Relaxed surfaces of Nb2Ti2Bi5Ta15O54 (P1)

Miller indices refer to the conventional cell with roughly a = 15.8 Å, b = 7.5 Å, c = 8.2 Å, alpha = 90.0°, beta = 92.7°, gamma = 90.0°. A slab's termination, or an adsorbate's site, needn't be the most stable one. Unless it was free, the lattice is the bulk crystal's, which may come from another functional.

A (010) slab (10 Bi, 4 Nb, 108 O, 30 Ta and 4 Ti atoms), relaxed in r2SCAN with the first 66 atoms held:
156
Lattice="8.2384 0 0 -0.6981 15.8971 0 0 0 29.9359" pbc="T T F"
O 3.727 14.777 12.463
O 1.234 15.307 12.524
O 6.946 3.62 12.72
O 4.135 3.821 12.745
O 1.502 4.465 12.659
O 6.834 9.052 12.693
O 1.304 9.874 12.662
O 6.626 14.261 12.684
O 3.946 9.249 12.825
Nb 5.444 7.963 13.027
Ta -0.435 10.841 13.046
Ta 5.123 13.233 13.023
Ta 5.594 2.433 13.063
Ta 2.078 8.138 13.145
Ti 1.886 13.54 13.076
O 3.706 1.294 13.238
Ta 2.309 2.798 13.174
Ta 7.948 5.284 13.24
Ta -0.655 15.893 13.207
O 3.304 12.236 13.319
O 3.505 6.728 13.422
O 6.523 0.829 13.542
O 0.835 1.77 13.522
O 0.645 7.025 13.453
O 6.007 11.613 13.488
O 0.501 12.478 13.452
O 6.163 6.193 13.556
O -0.339 10.237 14.927
O 4.982 13.781 14.949
O 2.178 14.213 14.936
O 5.383 2.814 14.992
O 2.646 3.3 14.996
O -0.143 4.81 14.986
Bi 4.478 5.296 14.988
O 5.294 8.417 14.973
O 2.358 8.81 14.967
O -0.415 15.396 15
Bi 4.105 10.422 15.068
Bi 3.792 15.783 15.071
O 6.448 0.817 16.445
O 0.819 1.77 16.42
O 6.14 6.176 16.39
O 5.933 11.533 16.37
O 0.419 12.433 16.397
O 3.531 6.757 16.519
O 0.651 6.982 16.48
O 3.279 12.182 16.55
O 3.677 1.276 16.77
Ta 2.263 2.832 16.835
Ta 2.034 8.105 16.788
Ta -0.468 10.697 16.773
Ta 1.841 13.536 16.773
Ta 8.186 0.104 16.944
Ta 5.576 2.502 16.938
Ta 5.413 7.886 16.915
Ta 5.156 13.213 16.886
Ti 7.912 5.351 17.02
O 3.95 9.283 17.077
O 4.116 3.827 17.226
O 6.83 9.012 17.228
O 1.259 9.851 17.233
O 6.651 14.226 17.226
O 6.944 3.63 17.257
O 3.708 14.7 17.254
O 1.482 4.457 17.364
O 1.221 15.295 17.435
O 5.183 8.256 7.398
O 2.276 8.66 7.423
O 2.604 3.371 7.492
Bi 3.934 9.956 7.482
O 5.423 2.896 7.563
Bi 4.279 4.704 7.608
O 4.937 13.879 7.552
O 2.023 14.302 7.588
Bi 3.683 15.613 7.637
O 0.911 1.482 8.702
O 6.088 11.5 8.684
O 0.52 12.16 8.728
O 6.254 6.022 8.819
O 6.535 0.746 8.862
O 0.695 6.719 8.856
O 3.341 12.163 9.043
O 3.554 6.645 9.059
Ta 2.229 2.726 9.205
Ta 5.412 7.676 9.203
Ta 2.012 7.952 9.169
Ta 5.209 13.102 9.219
Ta 1.834 13.408 9.24
O 3.71 1.237 9.268
Ta 5.648 2.385 9.365
O 6.778 8.979 9.505
O 3.904 9.236 9.491
Ta 7.734 10.653 9.486
Ta 8.232 0.045 9.65
O 4.107 3.828 9.631
O 6.748 14.186 9.606
Ti 7.908 5.273 9.687
O 1.119 9.669 9.667
O 3.673 14.736 9.748
O 6.973 3.555 9.8
O 1.328 4.249 9.838
O 1.111 15.171 9.982
O 5.17 1.555 11.242
O 2.4 1.948 11.226
O 5.1 7.255 11.179
O 2.196 7.634 11.197
O 7.525 11.298 11.16
O 4.898 12.552 11.16
O 1.891 12.903 11.188
Nb 3.528 0.251 11.265
O 7.976 0.691 11.286
Bi 3.389 5.606 11.32
O 7.726 5.887 11.253
Bi 3.148 10.988 11.293
Nb 3.528 0.132 18.599
O 7.813 5.765 18.681
O -0.297 11.174 18.666
O 4.854 12.741 18.735
O 8.121 0.516 18.79
O 5.216 1.703 18.78
O 2.445 2.064 18.821
O 5.119 7.348 18.784
O 2.099 7.828 18.779
O 1.838 13.242 18.769
Bi 3.275 5.456 18.886
Bi 1.791 11.047 19.184
O 4.005 15.22 19.683
O 1.452 15.607 19.878
O 4.085 3.863 20.063
O 6.73 3.82 20.397
O 1.5 4.409 20.381
Ta 5.561 2.415 20.534
Ta 4.97 13.436 20.462
Ta 2.438 2.789 20.601
Nb 5.199 7.794 20.637
O 6.352 9.253 20.624
O 6.406 14.594 20.563
Ta 0.16 0.161 20.695
O 3.49 6.583 20.74
Ta 2.061 8.032 20.672
O 0.898 9.581 20.674
Ti 1.567 13.8 20.782
O 0.723 12.172 20.91
Ta 7.912 5.295 21.077
O 6.791 1.165 21.215
O 3.668 8.946 21.25
Ta 7.465 10.76 21.236
O 5.932 12.001 21.161
O 6.304 6.495 21.33
O 1.103 1.723 21.371
O 0.828 6.888 21.405
O 3.27 13.387 21.37
O 3.958 1.982 21.547
O 0.39 14.769 21.809
O -0.197 4.592 22.638
O 7.563 10.492 22.92

A (010) slab (10 Bi, 4 Nb, 108 O, 30 Ta and 4 Ti atoms), relaxed in r2SCAN with the first 61 atoms held:
156
Lattice="8.2384 0 0 -0.6981 15.8971 0 0 0 28.699" pbc="T T F"
O 3.558 6.727 11.506
O 0.678 6.952 11.467
O 3.307 12.152 11.537
O 3.705 1.245 11.757
Ta 2.291 2.801 11.822
Ta 2.062 8.075 11.775
Ta -0.441 10.667 11.76
Ta 1.868 13.506 11.76
Ta 8.213 0.074 11.931
Ta 5.603 2.472 11.925
Ta 5.44 7.856 11.902
Ta 5.183 13.182 11.873
Ti 7.94 5.321 12.007
O 3.977 9.253 12.064
O 6.971 3.599 12.244
O 4.143 3.796 12.213
O 6.857 8.982 12.215
O 1.286 9.821 12.22
O 6.678 14.196 12.213
O 3.735 14.67 12.24
O 1.509 4.427 12.351
O 1.249 15.265 12.422
Nb 3.502 0.224 13.746
O 8.07 0.532 13.719
O 5.188 1.577 13.726
O 2.413 1.981 13.728
Bi 3.334 5.503 13.748
O 7.766 5.777 13.685
O 5.098 7.222 13.711
O 2.227 7.648 13.699
O 7.616 11.207 13.657
O 4.878 12.531 13.675
O 1.921 12.947 13.669
Bi 3.04 10.952 13.763
O 3.727 14.777 14.936
O 1.234 15.307 14.998
O 1.502 4.465 15.132
O 1.304 9.874 15.135
O 6.946 3.62 15.193
O 4.135 3.821 15.218
O 6.834 9.052 15.166
O 6.626 14.261 15.157
O 3.946 9.249 15.298
Ta 5.594 2.433 15.536
Nb 5.444 7.963 15.5
Ta -0.435 10.841 15.519
Ta 5.123 13.233 15.496
Ti 1.886 13.54 15.549
Ta 2.309 2.798 15.647
Ta 2.078 8.138 15.619
O 3.706 1.294 15.711
Ta 7.948 5.284 15.713
Ta -0.655 15.893 15.68
O 3.304 12.236 15.792
O 3.505 6.728 15.895
O 0.645 7.025 15.926
O 0.501 12.478 15.925
O 6.523 0.829 16.016
O 0.835 1.77 15.995
O 6.163 6.193 16.029
O 6.007 11.613 15.961
O 4.042 3.338 7.205
O 3.849 8.651 7.153
O 3.61 14.035 7.241
O 6.688 9.067 7.339
O 1.117 9.411 7.408
O 6.418 14.319 7.43
O 6.817 3.728 7.535
O 1.317 4.102 7.48
O 0.894 14.687 7.489
O 1.128 1.402 7.804
O 0.953 6.704 7.845
O 0.764 12.048 7.848
O 6.64 0.934 7.94
O 6.183 11.574 7.908
O 6.409 6.297 7.984
Nb 5.434 7.899 8.037
Ta -0.342 10.543 8.031
Ta 5.57 2.442 8.098
Ta 2.449 2.707 8.115
Ta 2.255 8.038 8.084
Ta 5.091 13.13 8.082
Ti 2.068 13.391 8.117
Ta -0.59 15.66 8.125
Ta -0.18 5.128 8.159
O 3.843 1.282 8.486
O 3.703 6.673 8.58
O 3.458 12.003 8.566
O 5.425 8.418 9.829
O 2.324 8.723 9.832
O -0.312 10.15 9.799
O 5.523 2.846 9.927
O 2.606 3.321 9.895
O -0.104 4.81 9.89
O 5.141 13.703 9.877
O 2.202 14.153 9.862
O -0.494 15.355 9.895
Bi 4.405 5.29 10.103
Bi 3.795 15.799 10.13
Bi 4.087 10.536 10.153
O 6.15 6.17 11.243
O 5.951 11.487 11.23
O 6.478 0.806 11.345
O 0.895 1.7 11.299
O 0.482 12.363 11.256
O -0.36 10.265 17.272
O 2.204 14.158 17.329
O 5.42 2.878 17.412
O 2.555 3.376 17.425
O -0.139 4.764 17.397
O 5.265 8.366 17.42
O 2.356 8.72 17.415
O 4.991 13.711 17.373
O -0.431 15.368 17.384
Bi 3.971 15.664 17.469
Bi 4.474 5.311 17.602
Bi 4.154 10.389 17.612
O 0.307 12.476 18.711
O 6.368 0.836 18.789
O 5.825 11.515 18.802
O 3.563 1.311 18.869
O 0.744 1.829 18.859
O 6.033 6.198 18.871
O 0.518 7.09 18.886
O 3.205 12.085 19.044
O 3.43 6.687 19.102
Ta 1.702 13.504 19.213
Ta 2.1 2.985 19.31
Ta 1.88 8.177 19.322
Ta 5.584 2.532 19.422
Ta 7.652 10.79 19.423
O 3.918 9.305 19.537
Ta 8.088 0.167 19.557
O 4.059 3.772 19.627
Ti 7.816 5.482 19.63
Ta 5.372 7.898 19.577
Ta 5.1 13.141 19.573
O 3.662 14.698 19.615
O 1.234 9.945 19.707
O 6.892 3.663 19.817
O 6.782 9.038 19.781
O 6.526 14.275 19.785
O 1.397 4.571 19.899
O 1.085 15.269 19.859
Nb 3.456 0.517 20.548
O 5.01 1.42 21.01
O 2.355 1.922 21.016
O 7.509 11.454 21.023
O 1.829 12.948 21.024
O 7.619 6.041 21.142
O 2.11 7.676 21.145
Bi 2.926 11.17 21.115
O 7.878 0.749 21.168
Bi 3.259 5.954 21.204
O 4.665 12.487 21.228
O 4.923 7.283 21.269

A (20-1) slab (10 Bi, 4 Nb, 108 O, 30 Ta and 4 Ti atoms), relaxed in r2SCAN with the first 52 atoms held:
156
Lattice="7.4865 0 0 -0.0066 22.3983 0 0 0 25.9186" pbc="T T F"
O 3.757 14.488 11.384
O 2.243 16.961 11.419
Bi 3.858 12.113 11.489
O 5.269 16.988 11.468
O 0 18.633 11.492
Ta 1.934 15.161 11.649
Ta 5.577 15.217 11.661
O 2.03 2.278 11.779
O 5.562 2.312 11.791
O 1.315 4.864 11.844
O 3.783 0.018 11.908
O 6.226 4.883 11.87
Ti 5.806 18.834 11.927
O 2.277 9.927 11.992
O 5.158 10.037 12.011
Ta 2.026 18.856 11.98
O 0.012 15.403 12.09
O 5.863 13.031 12.193
O 1.611 13.057 12.19
Ta 1.852 0.139 12.317
Ta 5.728 0.104 12.275
Nb 0.061 3.18 12.378
O 3.769 19.088 12.427
O 1.503 20.743 12.438
O 6.04 20.738 12.454
O 0.041 1.032 12.622
Bi 3.854 2.724 13.338
O 3.719 4.976 13.297
O 2.234 7.388 13.322
O 5.179 7.479 13.31
O 7.451 9.081 13.407
Ta 5.555 5.695 13.545
Ti 1.857 5.659 13.555
O 3.751 12.699 13.745
O 5.297 15.119 13.671
O 2.2 15.157 13.657
Ta 1.825 9.21 13.808
O 1.435 18.174 13.825
O 6.14 18.195 13.842
Ta 5.551 9.336 13.906
O 1.243 3.484 13.986
O 7.461 6.055 13.986
O 2.322 0.623 14.107
O 5.225 0.685 14.079
O 6.033 3.553 14.053
Nb 1.803 12.914 14.161
Ta 5.691 12.992 14.214
O 3.703 9.571 14.312
O 1.468 11.162 14.378
O 6.003 11.195 14.428
O 0.012 13.684 14.428
Bi 0.048 16.146 14.387
O 3.776 11.044 7.244
O 5.421 13.315 7.304
O 0.021 14.989 7.332
O 2.107 13.258 7.384
O 3.762 18.687 7.645
Bi 3.721 8.046 7.684
Ti 2.028 11.481 7.893
Ta 5.53 11.518 7.887
O 3.763 15.308 7.859
O 2.207 20.85 7.899
O 5.312 20.865 7.871
O 0.021 11.693 8.013
Ta 1.833 15.081 8.004
Ta 5.692 15.159 8.009
O 1.678 17.01 7.984
O 5.854 17.041 7.957
O 0.023 19.239 7.964
O 1.381 1.438 8.104
O 6.246 1.461 8.109
O 2.347 6.615 8.292
O 5.192 6.658 8.279
O 1.727 9.558 8.277
O 5.815 9.563 8.339
Nb 1.953 18.935 8.252
Ta 5.588 18.985 8.277
Bi 0.08 22.128 8.494
O 2.307 3.956 9.264
O 5.245 3.958 9.254
Bi 3.782 21.547 9.297
O 3.801 1.525 9.523
O 0.025 5.56 9.53
Ta 1.94 2.192 9.682
Ta 5.666 2.2 9.673
O 2.206 11.643 9.724
O 5.288 11.745 9.718
Ta 5.636 5.752 9.843
O 3.761 8.973 9.799
O 1.495 14.637 9.815
O 5.999 14.707 9.811
Ta 1.937 5.743 9.914
O 2.264 19.243 10.052
O 5.273 19.255 10.056
Ta 1.82 9.305 10.21
O 1.509 0.149 10.333
O 6.054 0.163 10.334
Ta 5.678 9.287 10.277
Bi 0.125 12.349 10.346
O 0.055 2.7 10.353
O -0.001 10.16 10.505
O 3.778 5.922 10.554
O 1.421 7.606 10.617
O 6.088 7.599 10.677
Bi 3.789 15.581 15.307
O 2.409 20.596 15.339
O 5.126 20.598 15.324
O 3.756 18.048 15.442
O 2.123 5.609 15.505
O 5.289 5.653 15.542
Ta 5.557 18.841 15.511
O 3.757 3.249 15.604
Ta 1.971 18.863 15.555
O 0.029 19.378 15.634
O 0.001 21.89 15.673
O 1.484 8.861 15.751
O 5.957 8.889 15.777
Ta 5.528 0.111 15.916
Ta 1.954 0.123 15.971
O 2.256 13.611 15.962
O 5.158 13.641 15.963
Ta 5.668 3.645 16.17
Ta 1.903 3.681 16.198
O 1.601 16.667 16.207
O 5.878 16.686 16.184
Bi 0.132 6.556 16.311
O 3.757 0.3 16.534
O 1.417 1.834 16.483
O 6.084 1.829 16.498
O 0.008 4.316 16.453
Nb 7.458 20.557 17.27
Bi 3.919 6.119 17.43
O 1.614 18.883 17.505
O 5.958 18.902 17.487
Ta 1.807 9.205 17.553
Ta 5.672 9.266 17.574
O 5.508 11.252 17.642
O 1.956 11.22 17.703
O 1.429 21.581 17.723
O 6.044 21.614 17.715
O 2.424 4.292 17.792
O 5.112 4.342 17.779
Ta 1.89 13.087 17.759
Ti 5.492 13.056 17.763
O 3.727 9.152 17.869
O 1.67 7.367 17.952
O 5.731 7.383 17.997
O -0.003 13.142 17.965
Ta 1.803 16.877 18.094
Ta 5.702 16.854 18.092
O 7.472 9.457 18.218
O 5.628 15.072 18.329
O 3.746 13.16 18.403
O 1.881 15.066 18.39
O 3.754 17.153 18.395
O 0.019 17.086 18.838

A (101) slab (10 Bi, 4 Nb, 108 O, 30 Ta and 4 Ti atoms), relaxed in r2SCAN with the first 74 atoms held:
156
Lattice="7.4865 0 0 -0.0966 18.2365 0 0 0 29.9798" pbc="T T F"
O 1.449 4.333 12.069
O 5.987 4.347 12.078
O 7.475 0.279 12.222
O 1.491 16.192 12.213
O 5.743 16.188 12.238
O 7.371 11.968 12.258
Bi -0.034 14.256 12.256
Ti 1.767 11.445 12.52
Ta 5.465 11.445 12.483
O 2.298 1.71 12.649
O 5.133 1.729 12.624
O 1.225 9.582 12.817
O 6.136 9.612 12.806
Ta 5.571 18.121 12.828
Bi 3.738 15.26 12.929
Nb 1.683 18.049 12.889
O 2.236 6.992 13.018
O 5.134 6.999 13.008
O 3.632 17.59 12.983
O 3.629 11.01 13.107
O 1.999 13.277 13.117
O 5.231 13.329 13.073
O 3.716 3.87 13.657
O 7.433 2.846 13.839
Ti 5.753 3.32 13.765
Ta 1.973 3.376 13.759
O -0.036 7.57 14.495
Nb -0.029 9.635 14.583
O 7.364 13.78 14.631
O 1.348 17.779 14.633
O 5.883 17.836 14.616
O 1.153 11.265 14.73
O 5.943 11.348 14.682
Ta 1.887 6.816 14.806
Ta 5.548 6.784 14.788
O 1.381 4.965 14.919
O 6.087 4.987 14.904
O 5.038 15.194 15.068
Ta 1.701 13.298 15.191
Ta 5.564 13.352 15.215
O 2.157 15.145 15.169
O 3.71 6.554 15.348
O 1.94 8.812 15.287
O 5.472 8.833 15.258
Bi 3.764 10.434 15.283
O 3.63 12.762 15.339
O 2.189 2.318 15.428
O 5.216 2.374 15.416
O 3.583 17.28 16.146
Ta 5.432 16.825 16.261
O 7.331 16.275 16.37
Ta 1.705 16.697 16.355
O -0.049 9.282 16.716
O 1.455 6.817 16.899
O 5.936 6.826 16.891
Bi -0.005 4.951 17.023
O 1.361 13.137 17.005
O 5.902 13.203 17.015
O 7.446 2.538 17.11
Ta 1.881 2.048 17.222
Ta 5.523 2.075 17.172
O 1.407 0.153 17.397
O 5.978 0.175 17.352
O 5.135 10.589 17.448
O 3.693 8.318 17.496
Ta 1.763 8.744 17.491
Ta 5.638 8.695 17.514
O 2.232 10.599 17.515
O 3.704 1.609 17.797
O 2.147 3.978 17.775
O 5.243 3.982 17.815
Bi 3.703 5.712 17.923
O 5.059 15.744 17.884
O 2.114 15.731 17.974
O 7.399 8.991 7.281
O 3.66 8.838 7.44
O 1.918 11.143 7.81
O 5.377 11.152 7.758
Ta 1.782 9.359 7.884
Ta 5.535 9.366 7.877
O 2.104 16.387 8.202
O 5.12 16.586 8.216
O 3.62 13.107 8.667
O 7.383 12.565 8.757
Ta 5.472 12.731 9.14
Ta 1.794 12.706 9.221
O 7.459 4.905 9.608
O 1.624 9.089 9.627
O 5.708 9.114 9.623
O 5.905 2.635 9.867
O 1.518 2.656 9.853
Ta 1.837 16.32 9.914
Ta 5.428 16.344 9.904
O 7.372 16.62 9.948
Bi 0.032 1.043 9.976
O 5.823 14.303 10.042
O 3.709 4.208 10.075
O 1.418 14.274 10.162
Ta 1.747 4.528 10.31
Ta 5.698 4.504 10.33
O 2.143 6.479 10.314
O 5.231 6.46 10.259
O 5.137 11.653 10.61
O 3.638 15.759 10.614
O 2.072 18.203 10.561
O 5.177 18.198 10.642
Bi 3.761 1.669 10.73
O 2.097 11.644 10.686
O 7.419 7.772 11.349
Ta 5.505 7.918 11.363
Ta 1.864 7.977 11.4
O 3.686 8.668 11.353
Ta 5.385 12.185 18.614
O 3.6 12.698 18.578
O 7.36 11.545 18.728
Ta 1.616 12.181 18.686
O 7.451 4.355 19.347
O 1.529 8.448 19.312
O 6.037 8.39 19.266
Bi 0.144 0.154 19.414
O 1.558 1.962 19.374
O 5.808 1.993 19.427
O 7.304 16.018 19.616
O 5.97 13.662 19.732
Ti 1.748 15.648 19.731
O 5.172 5.875 19.821
Ta 5.347 15.71 19.756
O 2.251 5.846 19.851
O 1.137 13.633 19.911
Bi 3.823 1.109 20.036
O 3.699 3.459 20.116
Nb 1.742 3.922 20.146
Ta 5.657 3.96 20.123
O 1.948 17.419 20.138
O 5.079 17.518 20.09
O 2.255 11.022 20.196
O 5.148 11.014 20.208
O 3.502 15.089 20.491
Ti 5.774 7.441 20.875
Ta 1.888 7.534 20.934
O 0.014 6.89 21.211
O 3.74 7.582 21.244
Nb 7.16 13.698 21.475
O 5.822 15.149 21.692
O 1.434 3.722 21.814
O 5.966 3.792 21.82
O 6.048 8.991 21.964
Ta 5.541 10.791 21.953
Ta 2.012 10.934 21.973
O 0.063 11.619 22.005
O 1.553 9.042 22.102
O 0.85 14.744 22.229
O 2.518 12.667 22.52
O 5.462 12.796 22.487
O 3.832 10.481 22.639
Bi 3.842 14.304 22.55

A (201) slab (10 Bi, 4 Nb, 108 O, 30 Ta and 4 Ti atoms), relaxed in r2SCAN with the first 61 atoms held:
156
Lattice="7.4865 0 0 -0.1266 23.4025 0 0 0 27.9703" pbc="T T F"
O 6.008 0.351 11.722
O 3.734 1.853 11.704
O 1.437 0.344 11.771
Nb -0.029 14.551 11.779
Bi 3.764 15.526 12.201
O 5.133 6.425 12.34
O -0.036 12.558 12.329
O -0.011 4.922 12.403
O 2.298 6.415 12.37
O 3.716 8.78 12.667
O 1.94 13.984 12.702
O 5.472 13.995 12.667
Ta 5.548 11.9 12.849
Ta 1.973 8.341 12.915
Ti 5.753 8.29 12.938
Ta 1.887 11.937 12.856
O 1.361 18.627 13.01
O 5.902 18.693 12.998
O 5.059 21.379 13.046
O 1.588 2.708 13.107
O 5.84 2.711 13.133
Ta 5.668 4.733 13.101
O 2.114 21.393 13.136
Nb 1.779 4.683 13.181
O 7.433 7.861 13.155
O 3.728 4.275 13.411
O 1.381 10.21 13.532
O 6.087 10.225 13.51
O 3.71 11.853 13.453
Bi 0.063 0.878 13.742
O -0.049 14.869 13.917
Bi 3.835 2.04 14.074
O 5.135 16.338 14.213
O 2.232 16.368 14.274
O 7.341 22.104 14.446
O 3.677 18.747 14.654
O 5.327 0.247 14.805
O 2.189 7.846 14.828
O 5.216 7.895 14.8
O 1.455 12.58 14.848
O 5.936 12.586 14.837
Ta 1.763 14.595 14.82
Ta 5.435 21.675 14.821
O 2.096 0.211 14.863
O 1.445 4.961 14.924
O 5.98 5.01 14.89
Ta 5.638 14.555 14.857
Ta 5.625 18.1 14.87
Ta 1.886 18.223 14.858
Ti 1.737 21.686 14.857
O 3.693 14.191 14.955
O -0.071 17.693 15.108
Bi -0.005 10.842 15.539
O 3.599 21.453 15.548
O 1.195 20.004 15.711
O 6.106 20.029 15.691
O 7.461 1.154 16.149
O 5.135 2.634 16.131
O 2.253 2.619 16.242
Bi 3.703 11.842 16.162
O -0.041 8.572 16.362
O 5.041 14.966 7.562
O 1.968 14.052 8.14
Bi -0.022 17.983 8.418
O 0.027 8.55 8.561
O 5.449 10.272 8.622
O 2.08 10.434 8.679
O -0.002 12.114 8.723
O -0.065 15.914 8.714
O 3.868 12.508 8.809
O 3.739 8.14 9.116
O 2.209 1.745 9.22
O 5.243 1.808 9.206
Ta 1.864 12.302 9.153
Ta 5.406 15.503 9.168
O 5.397 17.521 9.207
Ta 5.714 8.439 9.309
Ta 1.801 8.6 9.287
Ta 5.596 12.015 9.262
Ti 1.741 15.366 9.326
O 1.924 17.435 9.283
O 5.928 6.5 9.424
O 1.581 6.587 9.514
Bi 0.073 5.102 9.966
O 3.596 15.331 10.004
O 6.111 13.93 10.142
O 1.127 13.886 10.345
Bi 3.733 5.8 10.531
O -0.098 18.512 10.51
O 5.187 20.063 10.641
O 2.075 20.04 10.703
O -0.006 2.549 10.788
O 3.59 22.298 10.772
Ta 1.921 2.144 10.882
Ta 5.557 2.156 10.875
O 2.195 4.171 10.997
O 5.259 4.168 11.046
O 5.266 11.511 11.044
O 2.207 11.742 11.023
O 7.361 21.651 10.966
O 5.923 8.796 11.052
O 1.512 8.901 11.051
Ta 1.772 18.267 11.181
Ta 5.535 18.286 11.194
Ta 5.429 21.922 11.288
O 1.166 16.124 11.424
O 5.969 16.21 11.444
Ta 1.78 21.907 11.379
O 3.647 17.77 11.506
O 2.16 10.196 16.431
O 5.202 10.216 16.42
Ta 1.831 8.152 16.641
Ta 5.537 8.208 16.569
O 5.959 14.872 16.642
Ta 1.795 4.471 16.719
Ta 5.634 4.547 16.68
O 1.467 14.887 16.651
O 2.279 17.635 16.718
O 5.018 17.632 16.685
Ta 1.746 0.859 16.996
Ta 5.687 0.974 16.968
O 1.113 22.181 17.003
O 5.85 22.228 16.958
O 3.711 4.665 17.119
O 7.435 4.082 17.246
O 1.553 6.326 17.213
O 5.849 6.358 17.185
O 3.727 0.255 17.263
O 3.707 7.92 17.312
Nb -0.006 20.567 17.331
Bi 3.867 21.578 17.729
O 7.418 11.033 17.939
O -0.082 18.301 17.868
O 5.138 12.659 18.008
O 2.144 12.629 18.129
Ti 5.626 14.5 18.444
Ta 1.846 18.073 18.412
Ta 5.495 18.051 18.377
O 5.909 20.126 18.44
Ta 1.794 14.514 18.467
O 1.407 20.076 18.527
O 5.953 1.422 18.619
O 1.44 1.248 18.655
O 1.684 8.81 18.651
O 5.717 8.889 18.659
O 3.654 14.717 18.72
Ta 5.664 10.926 18.827
Nb 1.65 10.818 18.873
O 3.68 10.443 19.012
O 7.386 14.185 18.961
O 3.669 18.509 18.959
O 5.72 16.375 19.104
O 1.572 16.398 19.19
Bi 3.75 8.346 19.42
O 1.374 11.059 20.535
O 5.979 11.269 20.486
